Relaxed structures: Pm-3m LaSn3(110) on Im-3m Nb(110)

1 cell of LaSn3(110) on 4 of Nb(110), with [001] along [1-10]; the film is strained by −2.6% and −2.6% in the plane and +2.9% along its normal. The learned potential PET-MAD placed the film on the substrate, for up to three pairs of terminations. DFT then relaxed up to 6 Å on each side of the interface, with the rest of the substrate held and the rest of the film rigid, and the same atoms of each slab alone.

The interface (4 La, 20 Nb and 12 Sn atoms), relaxed in r2SCAN+rVV10:
36
Lattice="-3.8039 2.6897 0 -3.8039 -5.3795 0 0 0 38.4" pbc="T T F"
Nb -4.757 -2.694 7.529
Nb -1.904 -2.694 7.529
Nb -2.855 -0.004 7.529
Nb -0.003 -0.004 7.529
Nb -2.855 -4.036 9.755
Nb -3.806 -1.346 9.755
Nb -0.953 -1.346 9.755
Nb -1.904 1.343 9.755
Nb -4.755 -2.69 12.102
Nb -1.902 -2.69 12.102
Nb -2.853 0 12.102
Nb 0 0 12.102
Nb -2.852 -4.032 14.407
Nb -3.793 -1.328 14.394
Nb -0.95 -1.342 14.444
Nb -1.911 1.332 14.394
Nb -4.753 -2.686 16.567
Nb -2.851 0.004 16.722
Nb -3.794 -5.363 16.788
Nb -1.909 -2.698 16.788
Sn -5.623 -3.912 18.971
Sn -3.886 -1.456 18.971
Sn -0.951 -1.339 19.354
La -2.853 -4.029 20.705
Sn -5.691 -4.008 22.401
Sn -3.818 -1.36 22.402
Sn -2.852 -4.028 24.056
La -0.95 -1.338 24.056
Sn -5.705 -4.028 25.795
Sn -3.803 -1.338 25.795
La -2.855 -4.029 27.409
Sn -0.95 -1.342 27.408
Sn -5.613 -3.895 29.348
Sn -3.903 -1.48 29.36
La -0.954 -1.339 30.619
Sn -2.851 -4.032 30.987

The strained slab of Pm-3m LaSn3(110) alone (4 La and 12 Sn atoms), relaxed in r2SCAN+rVV10:
16
Lattice="-3.8039 2.6897 0 -3.8039 -5.3795 0 0 0 25.6" pbc="T T F"
Sn -3.685 -1.17 6.871
Sn -2.013 1.194 6.875
Sn -0.946 -1.333 8.32
La -2.848 -4.023 8.491
Sn -3.81 -1.348 10.15
Sn -5.691 -4.008 10.152
Sn -2.848 -4.024 11.832
La -0.946 -1.334 11.832
Sn -5.701 -4.024 13.571
Sn -3.799 -1.334 13.571
La -2.851 -4.025 15.184
Sn -4.75 1.351 15.183
Sn -5.609 -3.892 17.123
Sn -3.899 -1.477 17.135
La -0.95 -1.335 18.394
Sn -6.651 -1.339 18.762

The interface (4 La, 20 Nb and 12 Sn atoms), relaxed in r2SCAN+rVV10:
36
Lattice="-3.8039 2.6897 0 -3.8039 -5.3795 0 0 0 38.4" pbc="T T F"
Nb -4.757 -2.694 7.084
Nb -1.904 -2.694 7.084
Nb -2.855 -0.004 7.084
Nb -0.003 -0.004 7.084
Nb -2.855 -4.036 9.309
Nb -3.806 -1.346 9.309
Nb -0.953 -1.346 9.309
Nb -1.904 1.343 9.309
Nb -4.755 -2.69 11.656
Nb -1.902 -2.69 11.656
Nb -2.853 0 11.656
Nb 0 0 11.656
Nb -3.817 -1.363 13.949
Nb -0.946 -1.337 13.923
Nb -5.696 -4.021 13.982
Nb -2.859 -4.043 13.992
Nb -1.853 -2.62 16.203
Nb -2.875 -0.031 16.203
Nb -4.73 -2.654 16.339
Nb -0.065 -0.091 16.257
Sn -2.814 -3.979 18.428
Sn -1.975 1.242 18.66
La -3.676 -1.164 19.77
Sn -2.682 -3.793 21.446
Sn -4.562 1.616 21.435
Sn -3.553 -0.993 23.102
La -5.459 -3.685 23.159
Sn -6.432 -1.028 24.83
Sn -4.53 1.661 24.83
Sn -5.481 -3.719 26.502
La -3.565 -1.003 26.486
Sn -2.699 -3.818 28.097
Sn -0.912 -1.29 28.412
La -5.532 -3.788 29.795
Sn -3.677 -1.157 30.367
Sn -0.864 -1.206 31.404

The strained slab of Pm-3m LaSn3(110) alone (4 La and 12 Sn atoms), relaxed in r2SCAN+rVV10:
16
Lattice="-3.8039 2.6897 0 -3.8039 -5.3795 0 0 0 26.88" pbc="T T F"
Sn -2.837 -4.012 6.838
Sn -5.635 -3.931 7.742
La -3.658 -1.144 8.446
Sn -6.61 -1.286 9.868
Sn -4.627 1.518 10.145
La -5.491 -3.739 11.748
Sn -3.608 -1.075 11.732
Sn -6.472 -1.092 13.446
Sn -4.57 1.598 13.446
Sn -5.521 -3.782 15.118
La -3.605 -1.067 15.102
Sn -6.543 -1.192 16.713
Sn -4.756 1.336 17.028
La -5.572 -3.852 18.412
Sn -3.718 -1.22 18.984
Sn -0.904 -1.269 20.02

The interface (4 La, 20 Nb and 12 Sn atoms), relaxed in r2SCAN+rVV10:
36
Lattice="-3.8039 2.6897 0 -3.8039 -5.3795 0 0 0 38.4" pbc="T T F"
Nb -4.757 -2.694 7.383
Nb -1.904 -2.694 7.383
Nb -2.855 -0.004 7.383
Nb -0.003 -0.004 7.383
Nb -2.855 -4.036 9.609
Nb -3.806 -1.346 9.609
Nb -0.953 -1.346 9.609
Nb -1.904 1.343 9.609
Nb -4.755 -2.69 11.956
Nb -1.902 -2.69 11.956
Nb -2.853 0 11.956
Nb 0 0 11.956
Nb -6.655 -1.347 14.217
Nb -3.791 -1.33 14.279
Nb -0.954 -1.344 14.318
Nb -1.912 1.326 14.278
Nb -4.763 -2.688 16.401
Nb -7.586 -2.674 16.519
Nb -5.72 -0.029 16.519
Nb -2.841 -0.007 16.747
Sn -1.039 -1.31 18.917
La -3.173 -3.837 19.359
Sn -2.273 1.434 20.817
Sn -4.086 -1.121 20.898
Sn -3.108 -3.889 22.639
La -1.262 -1.15 22.631
Sn -4.104 -1.159 24.318
Sn -2.202 1.531 24.318
La -3.153 -3.849 26.057
Sn -1.251 -1.159 26.057
Sn -4.09 -1.141 27.714
Sn -2.212 1.518 27.715
La -1.256 -1.158 29.392
Sn -3.155 -3.85 29.57
Sn -5.886 -3.675 31.035
Sn -4.228 -1.326 31.051

The strained slab of Pm-3m LaSn3(110) alone (4 La and 12 Sn atoms), relaxed in r2SCAN+rVV10:
16
Lattice="-3.8039 2.6897 0 -3.8039 -5.3795 0 0 0 25.6" pbc="T T F"
Sn -1.238 -1.193 6.805
La -3.141 -3.882 7.101
Sn -4.023 -1.094 8.476
Sn -2.262 1.396 8.461
Sn -3.134 -3.874 10.332
La -1.232 -1.181 10.362
Sn -4.082 -1.178 12.028
Sn -2.18 1.512 12.028
La -3.131 -3.868 13.768
Sn -1.23 -1.178 13.768
Sn -4.069 -1.16 15.424
Sn -2.19 1.499 15.425
La -1.235 -1.177 17.102
Sn -3.134 -3.869 17.281
Sn -5.864 -3.694 18.745
Sn -4.207 -1.345 18.761
